Relaxed structures: Fm-3m Ag(110) on P-62m SrP(10-10)

4 cells of Ag(110) on 1 of SrP(10-10), with [1-10] along [0001]; the film is strained by +4.4% and −1.4% in the plane and −0.5% along its normal. The learned potential PET-MAD placed the film on the substrate, for up to three pairs of terminations. DFT then relaxed up to 6 Å on each side of the interface, with the rest of the substrate held and the rest of the film rigid, and the same atoms of each slab alone.

The strained slab of Fm-3m Ag(110) alone (Ag32), relaxed in r2SCAN+rVV10:
32
Lattice="6.0269 0 0 0 8.0547 0 0 0 23.04" pbc="T T F"
Ag 1.491 0.14 6.592
Ag 4.508 0.142 6.593
Ag 1.497 4.176 6.592
Ag 4.502 4.174 6.592
Ag 3.001 2.156 7.892
Ag 6.016 2.161 7.889
Ag 3.003 6.188 7.898
Ag 6.015 6.183 7.895
Ag 1.494 0.145 9.393
Ag 4.51 0.145 9.393
Ag 1.495 4.17 9.394
Ag 4.508 4.169 9.394
Ag 3 2.157 10.798
Ag 6.014 2.157 10.797
Ag 3.001 6.185 10.798
Ag 6.013 6.184 10.798
Ag 1.492 0.143 12.24
Ag 4.505 0.143 12.24
Ag 1.492 4.171 12.24
Ag 4.505 4.171 12.24
Ag 3.002 2.157 13.652
Ag 6.016 2.157 13.652
Ag 3.002 6.184 13.652
Ag 6.016 6.184 13.652
Ag 1.494 0.143 15.146
Ag 4.508 0.143 15.146
Ag 1.494 4.17 15.146
Ag 4.508 4.17 15.146
Ag 2.998 2.156 16.448
Ag 6.011 2.156 16.448
Ag 2.998 6.184 16.448
Ag 6.011 6.184 16.448
